Relaxed structures from a DFT study of Al on Zn's site at the I2 stacking fault on (0001) in ZnO (P63mc)

They can include metastable forms and reference structures, such as a clean host or a free molecule. Learned potentials proposed many of the starting structures, and made any amorphous part.

A guest at one site (AlO120Zn119, charge +1), relaxed in r2SCAN:
240
Lattice="9.7068 -5.6042 0 0 11.2085 0 -1.6178 -0.934 26.0828" pbc="T T T"
Zn 0 0 -0.002
Zn 3.236 -0.001 -0.002
Zn 6.472 0 -0.003
Zn 1.618 2.802 -0.002
Zn 4.854 2.802 -0.001
O 4.854 -2.803 1.976
O 8.09 -2.802 1.977
O 0.001 0 1.977
O 3.236 0 1.977
O 6.472 0 1.977
O 1.618 2.801 1.977
O 4.854 2.802 1.978
O 8.09 2.802 1.976
O 0 5.604 1.976
O 3.236 5.604 1.976
O 6.472 5.604 1.976
O 1.618 8.406 1.977
Zn 6.471 -3.736 2.6
Zn 1.618 -0.934 2.602
Zn 4.853 -0.934 2.6
Zn 8.089 -0.934 2.601
Zn 0.001 1.868 2.602
Zn 3.236 1.868 2.602
Zn 6.472 1.868 2.601
Zn 1.618 4.67 2.6
Zn 4.854 4.671 2.601
Zn 8.09 4.67 2.6
Zn 0 7.472 2.601
Zn 3.236 7.472 2.601
O 6.471 -3.736 4.584
O 1.618 -0.933 4.586
O 4.852 -0.933 4.583
O 8.089 -0.933 4.585
O 0.001 1.868 4.586
O 3.235 1.868 4.586
O 6.473 1.869 4.585
O 1.618 4.669 4.583
O 4.854 4.671 4.585
O 8.091 4.671 4.583
O 0 7.472 4.584
O 3.236 7.472 4.584
Zn 4.853 -2.8 5.201
Zn 8.089 -2.802 5.2
Zn 0 0 5.205
Zn 3.236 0 5.204
Zn 6.47 0 5.201
Zn 1.618 2.803 5.204
Zn 4.854 2.802 5.199
Zn 8.09 2.804 5.202
Zn 0.002 5.603 5.202
Zn 3.235 5.603 5.201
Zn 6.473 5.604 5.201
Zn 1.618 8.406 5.2
O 4.852 -2.797 7.189
O 8.09 -2.802 7.187
O 0.001 0.001 7.194
O 3.235 0.001 7.194
O 6.467 -0.001 7.189
O 1.618 2.801 7.194
O 4.853 2.802 7.187
O 8.091 2.807 7.19
O 0.004 5.601 7.19
O 3.232 5.601 7.19
O 6.476 5.603 7.19
O 1.618 8.407 7.187
Zn 6.47 -3.735 7.796
Zn 1.618 -0.937 7.8
Zn 4.852 -0.933 7.81
Zn 8.088 -0.933 7.796
Zn -0.002 1.87 7.8
Zn 3.238 1.869 7.8
Zn 6.473 1.869 7.796
Zn 1.618 4.668 7.811
Zn 4.855 4.671 7.796
Zn 8.091 4.672 7.81
Zn 0 7.471 7.796
Zn 3.236 7.471 7.796
O 6.467 -3.732 9.784
O 1.618 -0.935 9.797
O 4.836 -0.923 9.81
O 8.083 -0.931 9.784
O -0.001 1.87 9.798
O 3.237 1.869 9.797
O 6.477 1.873 9.783
O 1.618 4.651 9.81
O 4.86 4.673 9.784
O 8.107 4.681 9.81
O 0.001 7.467 9.784
O 3.235 7.467 9.784
Zn 4.849 -2.804 10.401
Zn 8.079 -2.796 10.396
Zn 0.011 0.007 10.397
Zn 3.226 0.006 10.397
Zn 6.471 0.006 10.401
Zn 1.618 2.791 10.397
Zn 4.864 2.809 10.396
Zn 8.094 2.8 10.401
Zn -0.005 5.602 10.401
Zn 3.241 5.602 10.401
Zn 6.472 5.611 10.401
Zn 1.618 8.395 10.396
O 4.839 -2.785 12.392
O 8.097 -2.806 12.386
O 6.45 0.005 12.392
O 4.846 2.798 12.386
O 8.104 2.819 12.392
O 0.007 5.584 12.392
O 3.23 5.584 12.392
O 6.493 5.61 12.392
O 1.618 8.416 12.386
O 0.15 0.087 12.451
O 3.086 0.087 12.451
O 1.618 2.63 12.452
Zn 8.091 -4.662 13.028
Zn 3.229 -1.87 13.028
Zn 6.474 -1.869 13.023
Al 1.618 0.935 13.034
Zn 4.853 0.942 13.028
Zn 8.09 0.935 13.016
Zn -0.006 3.732 13.028
Zn 3.242 3.732 13.028
Zn 6.469 3.735 13.022
Zn 1.618 6.542 13.022
Zn 4.854 6.539 13.017
Zn 0.008 9.338 13.028
O 1.619 0.935 14.826
O 8.102 -4.678 14.995
O 3.238 -1.853 14.995
O 6.482 -1.873 14.997
O 4.843 0.926 14.995
O 8.09 0.935 14.992
O 0.014 3.731 14.995
O 3.224 3.731 14.995
O 6.463 3.731 14.997
O 4.855 6.539 14.993
O 1.619 6.55 14.997
O 0 9.355 14.995
Zn 6.474 -3.741 15.641
Zn 1.619 -0.942 15.638
Zn 4.869 -0.942 15.648
Zn 8.096 -0.932 15.641
Zn -0.007 1.873 15.637
Zn 3.245 1.874 15.638
Zn 6.471 1.863 15.641
Zn 1.619 4.688 15.648
Zn 4.849 4.672 15.641
Zn 8.075 4.662 15.648
Zn -0.003 7.477 15.641
Zn 3.241 7.478 15.641
O 6.476 -3.738 17.607
O 1.619 -0.919 17.588
O 4.855 -0.934 17.611
O 8.094 -0.936 17.607
O 0.014 1.861 17.588
O 3.224 1.861 17.588
O 6.468 1.866 17.607
O 1.619 4.671 17.611
O 4.851 4.668 17.607
O 8.089 4.67 17.611
O 0.001 7.477 17.607
O 3.237 7.477 17.607
Zn 8.093 -4.67 18.253
Zn 3.235 -1.865 18.253
Zn 6.475 -1.87 18.255
Zn 1.619 0.934 18.275
Zn 4.851 0.934 18.253
Zn 8.09 0.934 18.253
Zn 0.003 3.733 18.253
Zn 3.235 3.733 18.253
Zn 6.47 3.735 18.255
Zn 1.619 6.541 18.255
Zn 4.854 6.538 18.253
Zn 0.003 9.343 18.253
O 8.094 -4.668 20.219
O 3.234 -1.865 20.219
O 6.473 -1.868 20.223
O 1.619 0.934 20.231
O 4.851 0.936 20.219
O 8.09 0.934 20.221
O 0.002 3.733 20.219
O 3.236 3.733 20.219
O 6.472 3.736 20.223
O 1.619 6.539 20.223
O 4.855 6.539 20.221
O 0.004 9.343 20.219
Zn 6.473 -3.737 20.864
Zn 1.619 -0.936 20.873
Zn 4.854 -0.933 20.863
Zn 8.091 -0.934 20.864
Zn -0.001 1.87 20.873
Zn 3.239 1.87 20.873
Zn 6.472 1.868 20.864
Zn 1.619 4.67 20.863
Zn 4.854 4.67 20.864
Zn 8.091 4.671 20.863
Zn 0.001 7.474 20.864
Zn 3.237 7.474 20.864
O 6.472 -3.737 22.835
O 1.618 -0.934 22.841
O 4.854 -0.934 22.834
O 8.09 -0.935 22.835
O 0.001 1.868 22.841
O 3.236 1.868 22.841
O 6.471 1.867 22.835
O 1.618 4.67 22.834
O 4.853 4.67 22.835
O 8.09 4.67 22.834
O 0 7.473 22.835
O 3.236 7.473 22.835
Zn 8.088 -4.672 23.475
Zn 3.238 -1.869 23.475
Zn 6.472 -1.869 23.472
Zn 1.618 0.934 23.478
Zn 4.855 0.933 23.475
Zn 8.09 0.934 23.472
Zn 0.001 3.737 23.475
Zn 3.236 3.737 23.475
Zn 6.472 3.736 23.472
Zn 1.618 6.538 23.472
Zn 4.854 6.538 23.473
Zn -0.001 9.339 23.475
O 8.089 -4.67 25.45
O 3.236 -1.868 25.45
O 6.472 -1.868 25.447
O 4.854 0.934 25.45
O 8.09 0.934 25.448
O 0.001 3.737 25.45
O 3.236 3.736 25.45
O 6.472 3.736 25.447
O 1.618 6.538 25.447
O 4.854 6.538 25.448
O 0 9.34 25.45
O 1.618 0.934 25.452
Zn 3.236 -3.737 26.079
Zn 6.471 -3.736 26.08
Zn 6.472 1.869 26.079
Zn -1.618 4.671 26.079
Zn 1.618 4.671 26.08
Zn 4.855 4.671 26.079
Zn 0.001 7.472 26.08

A guest at one site (AlO120Zn119, charge +1), relaxed in r2SCAN:
240
Lattice="9.7068 -5.6042 0 0 11.2085 0 -1.6178 -0.934 26.0828" pbc="T T T"
O 4.855 -2.803 1.98
O 8.089 -2.803 1.978
O 0 0 1.982
O 3.236 0 1.978
O 6.472 0 1.978
O 1.618 2.801 1.978
O 4.853 2.801 1.98
O 8.09 2.802 1.978
O 0.001 5.605 1.98
O 3.236 5.604 1.978
O 6.472 5.604 1.978
O 1.618 8.406 1.978
Zn 6.473 -3.737 2.599
Zn 1.619 -0.935 2.596
Zn 4.854 -0.934 2.595
Zn 8.089 -0.935 2.595
Zn 0.001 1.869 2.597
Zn 3.235 1.867 2.598
Zn 6.473 1.868 2.595
Zn 1.619 4.669 2.595
Zn 4.855 4.671 2.595
Zn 8.089 4.669 2.597
Zn 0.001 7.473 2.598
Zn 3.235 7.472 2.595
O 6.475 -3.738 4.588
O 1.62 -0.935 4.586
O 4.853 -0.932 4.583
O 8.089 -0.937 4.584
O 0.001 1.869 4.587
O 3.234 1.867 4.588
O 6.475 1.869 4.583
O 1.62 4.668 4.583
O 4.857 4.673 4.584
O 8.089 4.67 4.587
O 0.001 7.476 4.588
O 3.234 7.473 4.583
Zn 4.854 -2.802 5.19
Zn 8.091 -2.802 5.202
Zn 0.001 0 5.186
Zn 3.237 -0.001 5.201
Zn 6.472 0 5.194
Zn 1.618 2.803 5.201
Zn 4.855 2.803 5.19
Zn 8.089 2.803 5.202
Zn 0.001 5.604 5.19
Zn 3.237 5.605 5.194
Zn 6.472 5.603 5.202
Zn 1.619 8.407 5.201
O 4.856 -2.803 7.178
O 8.099 -2.807 7.199
O 0.001 0 7.185
O 3.228 -0.006 7.199
O 6.472 0 7.183
O 1.609 2.798 7.199
O 4.852 2.801 7.178
O 8.089 2.813 7.199
O 0.001 5.607 7.178
O 3.236 5.605 7.183
O 6.481 5.598 7.199
O 1.619 8.417 7.199
Zn 6.468 -3.734 7.794
Zn 1.614 -0.931 7.789
Zn 4.858 -0.938 7.795
Zn 8.091 -0.929 7.795
Zn 0.001 1.863 7.789
Zn 3.24 1.87 7.794
Zn 6.467 1.867 7.795
Zn 1.617 4.676 7.794
Zn 4.851 4.666 7.795
Zn 8.095 4.673 7.789
Zn 0.001 7.468 7.794
Zn 3.241 7.472 7.795
O 6.48 -3.741 9.777
O 8.098 -0.952 9.78
O 4.834 -0.932 9.78
O 1.47 -0.848 9.835
O 0 1.698 9.835
O 3.227 1.863 9.777
O 6.483 1.885 9.78
O 1.609 4.653 9.78
O 4.874 4.672 9.78
O 8.237 4.756 9.835
O 0 7.483 9.777
O 3.225 7.49 9.78
Zn 4.859 -2.804 10.414
Zn 8.084 -2.804 10.413
Al 0 0.001 10.408
Zn 3.236 0.006 10.413
Zn 6.471 0.001 10.402
Zn 1.623 2.8 10.413
Zn 4.849 2.8 10.414
Zn 8.094 2.799 10.413
Zn 0 5.61 10.414
Zn 3.236 5.605 10.402
Zn 6.471 5.61 10.413
Zn 1.613 8.404 10.413
O -0.001 0 12.203
O 4.865 -2.809 12.388
O 8.103 -2.807 12.381
O 3.224 -0.011 12.38
O 6.471 0 12.379
O 1.603 2.798 12.38
O 4.841 2.795 12.388
O 8.085 2.817 12.381
O 0 5.618 12.388
O 3.235 5.604 12.379
O 6.482 5.594 12.381
O 1.621 8.421 12.381
Zn 8.08 -4.666 13.019
Zn 3.251 -1.877 13.038
Zn 6.479 -1.866 13.03
Zn 1.625 0.938 13.019
Zn 4.85 0.926 13.03
Zn 8.083 0.94 13.03
Zn 3.227 3.738 13.03
Zn 6.454 3.727 13.038
Zn 0 3.755 13.038
Zn 1.623 6.544 13.03
Zn 4.855 6.53 13.03
Zn -0.001 9.331 13.019
O 8.104 -4.679 14.975
O 3.239 -1.871 15.006
O 6.479 -1.871 15.001
O 1.602 0.925 14.974
O 4.846 0.928 15.001
O 8.087 0.942 15.001
O -0.001 3.741 15.006
O 3.227 3.733 15.001
O 6.466 3.733 15.006
O 1.618 6.547 15.001
O 4.859 6.533 15.001
O -0.001 9.358 14.975
Zn 6.48 -3.742 15.64
Zn 1.623 -0.937 15.648
Zn -0.001 1.875 15.648
Zn 3.226 1.863 15.641
Zn 8.083 4.667 15.648
Zn -0.001 7.483 15.641
Zn 4.86 -0.939 15.651
Zn 8.089 -0.926 15.651
Zn 6.463 1.864 15.651
Zn 1.616 4.678 15.651
Zn 4.846 4.665 15.651
Zn 3.243 7.468 15.651
O 6.475 -3.74 17.608
O 1.616 -0.934 17.612
O 4.854 -0.936 17.618
O 8.089 -0.933 17.618
O -0.001 1.867 17.612
O 3.23 1.865 17.608
O 6.468 1.867 17.618
O 1.616 4.672 17.618
O 4.851 4.668 17.618
O 8.088 4.67 17.612
O -0.001 7.477 17.608
O 3.237 7.471 17.618
Zn 8.089 -4.672 18.261
Zn 3.235 -1.869 18.259
Zn 6.472 -1.872 18.258
Zn 1.615 0.933 18.261
Zn 4.849 0.933 18.258
Zn 8.089 0.937 18.258
Zn -0.001 3.736 18.259
Zn 3.232 3.733 18.258
Zn 6.47 3.735 18.259
Zn 1.615 6.541 18.258
Zn 4.856 6.537 18.258
Zn -0.001 9.341 18.261
O 8.089 -4.671 20.23
O 3.234 -1.868 20.23
O 6.471 -1.87 20.229
O 1.617 0.933 20.23
O 4.852 0.934 20.229
O 8.089 0.935 20.229
O -0.001 3.735 20.23
O 3.235 3.734 20.229
O 6.471 3.736 20.23
O 1.616 6.539 20.229
O 4.854 6.538 20.229
O -0.001 9.341 20.23
Zn 6.471 -3.737 20.869
Zn 1.618 -0.935 20.869
Zn 4.854 -0.935 20.866
Zn 8.088 -0.934 20.866
Zn -0.001 1.868 20.869
Zn 3.235 1.867 20.868
Zn 6.47 1.867 20.866
Zn 1.617 4.67 20.866
Zn 4.852 4.669 20.866
Zn 8.088 4.669 20.869
Zn -0.001 7.472 20.869
Zn 3.236 7.471 20.866
O 6.471 -3.737 22.843
O 1.617 -0.935 22.844
O 4.853 -0.935 22.842
O 8.089 -0.934 22.841
O 0 1.868 22.844
O 3.235 1.867 22.843
O 6.471 1.867 22.842
O 1.618 4.67 22.842
O 4.853 4.669 22.842
O 8.089 4.67 22.843
O 0 7.472 22.843
O 3.236 7.472 22.841
Zn 8.089 -4.671 23.475
Zn 3.236 -1.869 23.473
Zn 6.471 -1.868 23.473
Zn 1.618 0.934 23.474
Zn 4.853 0.933 23.473
Zn 8.088 0.933 23.473
Zn 0 3.736 23.473
Zn 3.235 3.736 23.473
Zn 6.471 3.735 23.473
Zn 1.618 6.538 23.473
Zn 4.853 6.537 23.473
Zn 0 9.34 23.475
O 8.089 -4.671 25.454
O 3.236 -1.869 25.453
O 6.472 -1.868 25.453
O 1.618 0.934 25.453
O 4.853 0.934 25.453
O 8.089 0.933 25.452
O 0 3.736 25.453
O 3.236 3.736 25.453
O 6.472 3.736 25.453
O 1.618 6.538 25.453
O 4.853 6.538 25.453
O 0 9.34 25.454
Zn 3.236 -3.737 26.078
Zn 6.471 -3.737 26.077
Zn -1.618 -0.935 26.08
Zn 1.618 -0.934 26.077
Zn 4.854 -0.934 26.076
Zn 0 1.868 26.077
Zn 3.236 1.868 26.078
Zn 6.472 1.868 26.077
Zn -1.618 4.67 26.078
Zn 1.618 4.67 26.077
Zn 4.854 4.67 26.077
Zn 0 7.472 26.077

A guest at one site (AlO120Zn119, charge +1), relaxed in r2SCAN:
240
Lattice="9.7068 -5.6042 0 0 11.2085 0 -1.6178 -0.934 26.0828" pbc="T T T"
Zn 3.234 -0.001 -0.001
Zn 6.47 -0.001 -0.001
Zn 1.615 2.803 -0.001
Zn 4.852 2.802 0.002
Zn 8.089 2.803 -0.001
Zn 3.233 5.605 -0.001
Zn 6.471 5.605 -0.001
O 4.853 -2.802 1.971
O 8.088 -2.802 1.971
O -0.001 0.001 1.971
O 3.235 0 1.973
O 6.47 0 1.973
O 1.617 2.803 1.973
O 4.852 2.802 1.975
O 8.088 2.803 1.973
O -0.001 5.605 1.971
O 3.234 5.605 1.973
O 6.47 5.605 1.973
O 1.617 8.407 1.971
Zn 6.47 -3.735 2.603
Zn 1.616 -0.934 2.603
Zn 4.852 -0.934 2.604
Zn 8.088 -0.934 2.602
Zn -0.001 1.868 2.603
Zn 3.234 1.868 2.605
Zn 6.47 1.868 2.604
Zn 1.616 4.671 2.604
Zn 4.852 4.671 2.604
Zn 8.089 4.671 2.603
Zn 0 7.472 2.603
Zn 3.235 7.473 2.602
O 6.471 -3.735 4.583
O 1.618 -0.933 4.582
O 4.853 -0.933 4.582
O 8.089 -0.933 4.581
O 0 1.869 4.582
O 3.235 1.868 4.584
O 6.471 1.869 4.583
O 1.618 4.67 4.582
O 4.853 4.67 4.583
O 8.09 4.671 4.582
O 0 7.473 4.583
O 3.236 7.472 4.581
Zn 4.853 -2.801 5.206
Zn 8.09 -2.801 5.205
Zn 0.001 0.001 5.206
Zn 3.236 0.001 5.208
Zn 6.471 0.001 5.205
Zn 1.618 2.802 5.208
Zn 4.853 2.802 5.208
Zn 8.089 2.803 5.205
Zn 0 5.604 5.206
Zn 3.236 5.604 5.205
Zn 6.471 5.604 5.205
Zn 1.619 8.407 5.205
O 4.853 -2.801 7.189
O 8.092 -2.801 7.189
O 0.002 0.001 7.189
O 3.237 0.001 7.192
O 6.471 0.001 7.189
O 1.619 2.802 7.192
O 4.854 2.802 7.192
O 8.088 2.803 7.189
O 0.001 5.602 7.189
O 3.237 5.603 7.189
O 6.472 5.602 7.189
O 1.621 8.407 7.189
Zn 6.472 -3.736 7.8
Zn 1.618 -0.934 7.809
Zn 4.855 -0.934 7.809
Zn 8.088 -0.933 7.808
Zn 0.001 1.868 7.809
Zn 3.237 1.868 7.811
Zn 6.472 1.868 7.808
Zn 1.619 4.67 7.809
Zn 4.854 4.67 7.809
Zn 8.092 4.671 7.807
Zn 0.001 7.472 7.8
Zn 3.237 7.47 7.808
O 6.473 -3.736 9.785
O 1.62 -0.934 9.797
O 4.855 -0.934 9.797
O 8.084 -0.93 9.796
O 0.002 1.868 9.797
O 3.237 1.868 9.801
O 6.473 1.868 9.797
O 1.62 4.67 9.797
O 4.855 4.67 9.797
O 8.098 4.674 9.795
O 0.002 7.472 9.785
O 3.237 7.464 9.796
Zn 4.856 -2.806 10.402
Zn 8.087 -2.801 10.402
Zn 0.006 0.002 10.418
Zn 3.238 -0.002 10.409
Zn 6.469 0.002 10.418
Zn 1.618 2.803 10.409
Zn 4.857 2.803 10.409
Zn 8.095 2.803 10.402
Zn -0.001 5.607 10.402
Zn 3.238 5.6 10.418
Zn 6.476 5.607 10.402
Zn 1.619 8.402 10.402
O 4.855 -2.81 12.395
O 8.085 -2.798 12.395
O 0.021 0.01 12.424
O 3.238 -0.002 12.413
O 6.455 0.01 12.424
O 1.619 2.803 12.413
O 4.857 2.802 12.413
O 8.097 2.806 12.395
O -0.005 5.607 12.395
O 3.238 5.583 12.424
O 6.48 5.607 12.395
O 1.621 8.399 12.395
Zn 8.092 -4.664 13.015
Zn 3.238 -1.882 13.008
Zn 6.468 -1.871 13.015
Zn 1.63 0.94 13.015
Zn 4.845 0.94 13.016
Zn 8.091 0.94 13.015
Zn -0.009 3.743 13.008
Zn 3.238 3.724 13.015
Zn 6.485 3.742 13.008
Zn 1.615 6.534 13.015
Zn 4.861 6.534 13.015
Zn 0.008 9.337 13.015
O 8.114 -4.664 15.006
O 3.238 -1.864 14.998
O 6.457 -1.852 15.006
O 8.069 0.94 15.006
O 0.006 3.734 14.998
O 6.47 3.733 14.998
O 1.626 6.515 15.006
O 4.85 6.515 15.006
O 0.019 9.356 15.006
O 1.77 1.02 15.07
O 4.706 1.02 15.07
O 3.238 3.563 15.07
Zn 6.474 -3.737 15.629
Zn 1.63 -0.94 15.641
Zn 4.845 -0.94 15.642
Zn 8.09 -0.934 15.635
Zn 0.003 1.88 15.641
Zn 6.473 1.879 15.642
Zn 1.61 4.663 15.642
Zn 4.865 4.663 15.641
Zn 8.092 4.67 15.635
Zn 0.002 7.472 15.629
Zn 3.238 7.471 15.635
Al 3.238 1.867 15.654
O 3.237 1.867 17.443
O 6.473 -3.737 17.6
O 1.626 -0.926 17.604
O 4.848 -0.926 17.604
O 8.088 -0.933 17.605
O 0.013 1.87 17.604
O 6.462 1.87 17.604
O 1.623 4.659 17.604
O 4.851 4.659 17.604
O 8.093 4.671 17.605
O 0.001 7.472 17.6
O 3.237 7.469 17.605
Zn 8.09 -4.669 18.247
Zn 6.471 -1.87 18.247
Zn 8.091 0.936 18.247
Zn 1.617 6.537 18.247
Zn 4.857 6.537 18.247
Zn 0.003 9.339 18.247
Zn 3.237 -1.878 18.255
Zn 1.611 0.929 18.251
Zn 4.863 0.929 18.25
Zn -0.007 3.74 18.256
Zn 3.237 3.745 18.25
Zn 6.481 3.741 18.255
O 8.093 -4.669 20.214
O 3.236 -1.868 20.218
O 6.469 -1.866 20.214
O 1.631 0.941 20.2
O 4.841 0.941 20.2
O 8.086 0.935 20.214
O 0.001 3.736 20.218
O 3.236 3.721 20.2
O 6.471 3.736 20.218
O 1.618 6.534 20.214
O 4.853 6.534 20.214
O 0.003 9.342 20.214
Zn 6.471 -3.736 20.859
Zn 1.619 -0.933 20.861
Zn 4.853 -0.932 20.861
Zn 8.088 -0.933 20.862
Zn 0.002 1.867 20.861
Zn 3.236 1.868 20.885
Zn 6.47 1.867 20.861
Zn 1.619 4.669 20.861
Zn 4.852 4.669 20.861
Zn 8.091 4.671 20.862
Zn 0 7.472 20.859
Zn 3.236 7.47 20.861
O 6.47 -3.736 22.827
O 1.617 -0.931 22.827
O 4.852 -0.931 22.826
O 8.088 -0.934 22.829
O 0.002 1.867 22.827
O 3.235 1.868 22.841
O 6.467 1.867 22.827
O 1.62 4.668 22.827
O 4.85 4.668 22.827
O 8.088 4.67 22.829
O -0.001 7.472 22.827
O 3.235 7.473 22.829
Zn 8.088 -4.67 23.47
Zn 3.235 -1.867 23.47
Zn 6.47 -1.868 23.471
Zn 1.614 0.933 23.48
Zn 4.855 0.933 23.481
Zn 8.088 0.935 23.471
Zn -0.001 3.736 23.47
Zn 3.235 3.739 23.481
Zn 6.47 3.736 23.47
Zn 1.616 6.538 23.471
Zn 4.853 6.538 23.47
Zn -0.001 9.34 23.471
O 8.088 -4.669 25.441
O 3.234 -1.867 25.441
O 6.469 -1.868 25.441
O 1.616 0.934 25.448
O 4.852 0.934 25.448
O 8.087 0.935 25.441
O -0.001 3.736 25.441
O 3.234 3.737 25.448
O 6.47 3.736 25.441
O 1.616 6.538 25.441
O 4.852 6.538 25.441
O -0.001 9.341 25.441
Zn 8.088 -6.538 26.078
Zn 3.234 -3.736 26.078
Zn 6.47 -3.736 26.079
Zn 8.087 -0.933 26.078
Zn -0.001 7.473 26.079
